Relaxed crystal structures

Ni3Al4 (P4/mmm), relaxed in r2SCAN:
{"group": "P4/mmm", "cell": {"a": 4.02, "c": 5.667}, "sites": [["Ni", "1a", 0, 0, 0], ["Al", "4i", 0, 0.5, 0.2579], ["Ni", "1c", 0.5, 0.5, 0], ["Ni", "1b", 0, 0, 0.5]]}

ScNiAl5 (P4/mmm), relaxed in r2SCAN:
{"group": "P4/mmm", "cell": {"a": 4.12, "c": 6.622}, "sites": [["Sc", "1a", 0, 0, 0], ["Al", "4i", 0, 0.5, 0.301], ["Al", "1c", 0.5, 0.5, 0], ["Ni", "1b", 0, 0, 0.5]]}

ScCoAl5 (P4/mmm), relaxed in PBEsol:
{"group": "P4/mmm", "cell": {"a": 4.087, "c": 6.627}, "sites": [["Sc", "1a", 0, 0, 0], ["Al", "4i", 0, 0.5, 0.305], ["Al", "1c", 0.5, 0.5, 0], ["Co", "1b", 0, 0, 0.5]]}

LiNiAl5 (P4/mmm), relaxed in r2SCAN:
{"group": "P4/mmm", "cell": {"a": 4.093, "c": 6.408}, "sites": [["Li", "1a", 0, 0, 0], ["Al", "4i", 0, 0.5, 0.2922], ["Al", "1c", 0.5, 0.5, 0], ["Ni", "1b", 0, 0, 0.5]]}

ScPdAl5 (P4/mmm), relaxed in PBEsol:
{"group": "P4/mmm", "cell": {"a": 4.216, "c": 6.678}, "sites": [["Sc", "1a", 0, 0, 0], ["Al", "4i", 0, 0.5, 0.2899], ["Al", "1c", 0.5, 0.5, 0], ["Pd", "1b", 0, 0, 0.5]]}

TiCoAl5 (P4/mmm), relaxed in PBEsol:
{"group": "P4/mmm", "cell": {"a": 4.02, "c": 6.489}, "sites": [["Ti", "1a", 0, 0, 0], ["Al", "4i", 0, 0.5, 0.299], ["Al", "1c", 0.5, 0.5, 0], ["Co", "1b", 0, 0, 0.5]]}

LiCoAl5 (P4/mmm), relaxed in r2SCAN:
{"group": "P4/mmm", "cell": {"a": 4.076, "c": 6.391}, "sites": [["Li", "1a", 0, 0, 0], ["Al", "4i", 0, 0.5, 0.2962], ["Al", "1c", 0.5, 0.5, 0], ["Co", "1b", 0, 0, 0.5]]}

LiNi2Al4 (P4/mmm), relaxed in r2SCAN:
{"group": "P4/mmm", "cell": {"a": 4.039, "c": 5.807}, "sites": [["Li", "1a", 0, 0, 0], ["Al", "4i", 0, 0.5, 0.2646], ["Ni", "1c", 0.5, 0.5, 0], ["Ni", "1b", 0, 0, 0.5]]}

Co2NiAl4 (P4/mmm), relaxed in r2SCAN:
{"group": "P4/mmm", "cell": {"a": 4.018, "c": 5.608}, "sites": [["Co", "1a", 0, 0, 0], ["Al", "4i", 0, 0.5, 0.2523], ["Co", "1c", 0.5, 0.5, 0], ["Ni", "1b", 0, 0, 0.5]]}

ScCoAl4Si (P4/mmm), relaxed in PBEsol:
{"group": "P4/mmm", "cell": {"a": 4.039, "c": 6.576}, "sites": [["Sc", "1a", 0, 0, 0], ["Al", "4i", 0, 0.5, 0.304], ["Si", "1c", 0.5, 0.5, 0], ["Co", "1b", 0, 0, 0.5]]}

LiCoNiAl4 (P4/mmm), relaxed in r2SCAN:
{"group": "P4/mmm", "cell": {"a": 4.039, "c": 5.789}, "sites": [["Li", "1a", 0, 0, 0], ["Al", "4i", 0, 0.5, 0.2616], ["Co", "1c", 0.5, 0.5, 0], ["Ni", "1b", 0, 0, 0.5]]}

LiNi2Al4 (R-3m), relaxed in r2SCAN:
{"group": "R-3m", "cell": {"a": 4.075, "c": 19.704}, "sites": [["Li", "3a", 0, 0, 0], ["Al", "6c", 0, 0, 0.1295], ["Ni", "6c", 0, 0, 0.2529], ["Al", "6c", 0, 0, 0.3827]]}

LiNi2Al4 (I41/amd), relaxed in r2SCAN:
{"group": "I4_1/amd", "origin": 1, "cell": {"a": 5.772, "c": 11.342}, "sites": [["Li", "4a", 0, 0, 0], ["Ni", "8e", 0, 0, 0.2424], ["Al", "16f", 0.2692, 0.25, 0.125]]}
